Relaxed point defects in SrTe3O8 (P42/m)

Each is one defect in a periodic cell, named by the atoms that it adds and removes. Nearby atoms may have rearranged, and its site needn't be the most stable one. Unless it was free, the lattice is the bulk crystal's, which may come from another functional.

As in place of one Te atom (AsO32Sr4Te11, charge +1), loosely relaxed in r2SCAN:
48
Lattice="0 6.8697 -6.7764 6.8697 0 -6.7764 -6.8697 0 -6.7764" pbc="T T T"
O -0.283 4.671 -16.997
O 1.694 6.109 -17.023
O -2.838 5.553 -15.614
Sr 0.056 6.826 -15.25
O -1.157 2.759 -14.869
O 1.245 4.18 -14.883
O 1.008 1.71 -13.561
Te 0.062 3.47 -13.555
Te -2.986 5.266 -13.555
Te 3.888 5.385 -13.553
O -4.826 6.294 -13.556
O 2.235 6.577 -13.555
O -0.881 5.189 -13.549
O -1.149 2.748 -12.242
O 1.253 4.17 -12.23
Sr -0.117 0.065 -11.855
Sr 0.059 6.846 -11.863
O 2.795 1.321 -11.752
O -2.842 5.551 -11.498
O 4.073 5.665 -11.473
Te 5.409 3.02 -10.215
Te -5.357 3.881 -10.205
Te -3.426 0.009 -10.106
O -1.701 0.851 -10.05
O 0.338 2.236 -10.146
Te -1.46 3.023 -10.119
Te 1.512 3.883 -10.132
O -0.284 4.674 -10.126
O 1.693 6.109 -10.089
O 2.846 1.321 -8.938
O -2.793 5.665 -8.863
O -4.07 1.322 -8.583
O -1.252 2.845 -8.1
O 1.321 3.992 -8.098
O -2.443 0.291 -6.778
O 4.651 0.325 -6.779
As -4.134 1.011 -6.78
Te 2.989 1.492 -6.782
O 0.823 1.675 -6.79
Te 0.022 3.433 -6.78
O -0.801 5.177 -6.77
O -1.24 2.825 -5.459
O 1.329 3.975 -5.462
O 2.843 1.322 -4.619
Te -3.425 0.007 -3.452
O -1.701 0.85 -3.508
O 0.339 2.234 -3.404
Sr -0.12 0.046 -1.704

As in place of one Te atom (AsO64Sr8Te23, charge -1), relaxed in r2SCAN:
96
Lattice="6.8697 6.8697 -6.7764 6.8697 -6.8697 -6.7764 -6.8697 6.8697 -6.7764" pbc="T T T"
O 5.193 7.685 -16.952
Te 8.369 3.895 -16.937
O 6.564 4.647 -16.935
Te 3.444 6.869 -16.944
O 4.047 5.592 -15.623
O 2.839 8.142 -15.621
O 5.624 2.823 -14.874
O 8.16 4.052 -14.866
O 4.637 0.318 -13.554
O 11.529 0.322 -13.552
As 3.035 1.375 -13.556
Te 9.867 1.49 -13.552
O 0.736 1.706 -13.556
O 7.7 1.683 -13.552
Te 6.885 3.435 -13.552
O 6.059 5.183 -13.551
Te 3.882 5.369 -13.552
O 2.228 6.556 -13.551
O 4.654 7.172 -13.553
Te 2.999 8.355 -13.552
O 0.83 8.563 -13.553
Te 0.013 10.318 -13.552
O 5.625 2.82 -12.23
O -1.319 2.876 -12.223
O 8.16 4.049 -12.237
O 1.24 4.094 -12.229
O -1.26 9.706 -12.235
O 1.291 10.924 -12.234
Sr 6.852 0.001 -11.863
Sr 0.084 0.052 -11.868
Sr 0.004 6.861 -11.861
O 4.052 -1.281 -11.473
O 10.913 -1.279 -11.483
O 2.825 1.256 -11.478
O 9.705 1.277 -11.482
O 4.049 5.593 -11.482
O 2.841 8.143 -11.483
O 6.553 -2.213 -10.181
O 8.558 -0.809 -10.169
Te 3.437 0.02 -10.177
O 5.202 0.823 -10.153
O 0.308 2.23 -10.186
O 7.198 2.224 -10.158
Te -1.497 3.001 -10.167
Te 5.394 2.981 -10.172
Te 1.487 3.883 -10.183
Te 8.369 3.895 -10.167
O 6.565 4.648 -10.168
O 1.689 6.06 -10.161
Te -3.432 6.888 -10.151
Te 3.444 6.869 -10.16
O -1.667 7.692 -10.172
O 5.193 7.686 -10.151
O 0.328 9.093 -10.169
Te -1.476 9.851 -10.155
Te 8.357 -2.986 -10.146
O 1.689 -0.829 -10.144
O -0.316 4.656 -10.148
O -2.819 5.587 -8.855
O 4.052 -1.253 -8.847
O 2.826 1.281 -8.836
O 4.042 5.591 -8.845
O -4.043 8.126 -8.848
O 2.832 8.145 -8.845
Sr 0 0.006 -8.473
Sr 6.876 -0.012 -8.467
Sr -0.014 6.867 -8.465
O 5.548 -3.989 -8.106
O 8.107 -2.77 -8.1
O -1.262 2.814 -8.094
O 5.609 2.839 -8.092
O 1.279 4.041 -8.098
O 8.159 4.056 -8.093
Te 6.86 -3.441 -6.776
O 6.042 -1.677 -6.774
Te 3.889 -1.475 -6.775
O 2.222 -0.304 -6.775
O 4.655 0.328 -6.776
Te 2.99 1.498 -6.776
O 0.821 1.687 -6.776
Te 0.006 3.44 -6.776
O -0.81 5.184 -6.775
O 6.075 5.205 -6.774
Te -3.009 5.407 -6.775
Te 3.905 5.387 -6.775
O -4.643 6.584 -6.776
O 2.235 6.556 -6.775
O -1.261 2.812 -5.458
O 1.28 4.039 -5.453
Sr -0.001 0.009 -5.078
O 4.054 -1.253 -4.704
O 2.829 1.281 -4.714
O 1.689 -0.828 -3.408
O 0.307 2.231 -3.366
Te -1.497 3.002 -3.385
Sr 0.08 0.046 -1.684

As in place of one Te atom (AsO64Sr8Te23, atomic moments summing to 0.8 μB), relaxed in r2SCAN:
96
Lattice="6.8697 6.8697 -6.7764 6.8697 -6.8697 -6.7764 -6.8697 6.8697 -6.7764" pbc="T T T"
Te 8.338 3.889 -16.947
O 6.54 4.66 -16.941
O 5.175 7.702 -16.932
O 4.027 5.606 -15.625
O 2.808 8.158 -15.624
O 5.596 2.844 -14.87
O 8.135 4.072 -14.872
O 4.514 0.313 -13.553
O 11.51 0.325 -13.553
As 2.845 1.203 -13.555
Te 9.851 1.505 -13.553
O 0.887 1.701 -13.555
O 7.684 1.707 -13.554
Te 0.03 3.451 -13.553
Te 6.862 3.458 -13.553
O 6.036 5.202 -13.551
Te 3.862 5.384 -13.552
O 2.202 6.562 -13.552
O 4.627 7.191 -13.553
Te 2.964 8.362 -13.553
O 0.789 8.549 -13.553
O -1.234 2.799 -12.241
O 5.599 2.839 -12.234
O 1.267 4.099 -12.229
O 8.136 4.068 -12.233
O -1.301 9.694 -12.229
O 1.252 10.895 -12.233
Sr -0.02 0.026 -11.863
Sr 6.855 0.028 -11.864
Sr -0.034 6.878 -11.852
O 2.757 1.252 -11.585
O 4.009 -1.3 -11.485
O 10.904 -1.257 -11.483
O 9.692 1.296 -11.483
O 4.029 5.607 -11.481
O 2.81 8.158 -11.481
Te 8.35 -2.963 -10.165
O 6.543 -2.205 -10.167
O 1.659 -0.8 -10.177
O 8.539 -0.797 -10.174
Te 3.408 0.014 -10.197
Te 10.292 0.016 -10.164
O 5.154 0.832 -10.203
O 0.31 2.24 -10.152
O 7.163 2.228 -10.166
Te -1.491 3 -10.169
Te 5.362 3.005 -10.185
Te 1.48 3.906 -10.164
Te 8.339 3.888 -10.158
O -0.326 4.665 -10.163
O 6.54 4.66 -10.164
O 1.67 6.072 -10.157
Te 3.422 6.886 -10.165
O 5.175 7.702 -10.171
O 0.293 9.099 -10.162
Te -3.461 6.884 -10.132
O -1.715 7.702 -10.125
Te -1.508 9.875 -10.144
O 4.022 -1.245 -8.853
O 2.805 1.298 -8.878
O -2.861 5.57 -8.844
O 4.033 5.613 -8.847
O 2.82 8.164 -8.846
O -4.111 8.122 -8.744
Sr -0.01 0.012 -8.468
Sr 6.838 0.004 -8.477
Sr -0.013 6.893 -8.465
O 5.634 -4.067 -8.088
O 8.134 -2.765 -8.1
O -1.29 2.849 -8.095
O 5.567 2.828 -8.1
O 8.121 4.028 -8.095
O 1.256 4.08 -8.092
O 6.029 -1.686 -6.775
Te 3.868 -1.47 -6.776
O 2.205 -0.288 -6.776
O 4.633 0.33 -6.777
Te 2.975 1.504 -6.777
O 0.807 1.712 -6.777
Te 6.839 3.429 -6.776
Te -0.014 3.46 -6.777
O -0.852 5.213 -6.776
O 6.032 5.187 -6.775
Te -3.016 5.337 -6.776
Te 3.87 5.395 -6.776
O -4.745 6.44 -6.777
O 2.212 6.577 -6.775
O -1.289 2.846 -5.459
O 1.257 4.078 -5.461
Sr -0.01 0.016 -5.084
O 4.024 -1.244 -4.7
O 2.807 1.298 -4.674
O 1.66 -0.8 -3.377
O 0.31 2.24 -3.401
Te -1.491 3 -3.384
Sr -0.02 0.02 -1.69
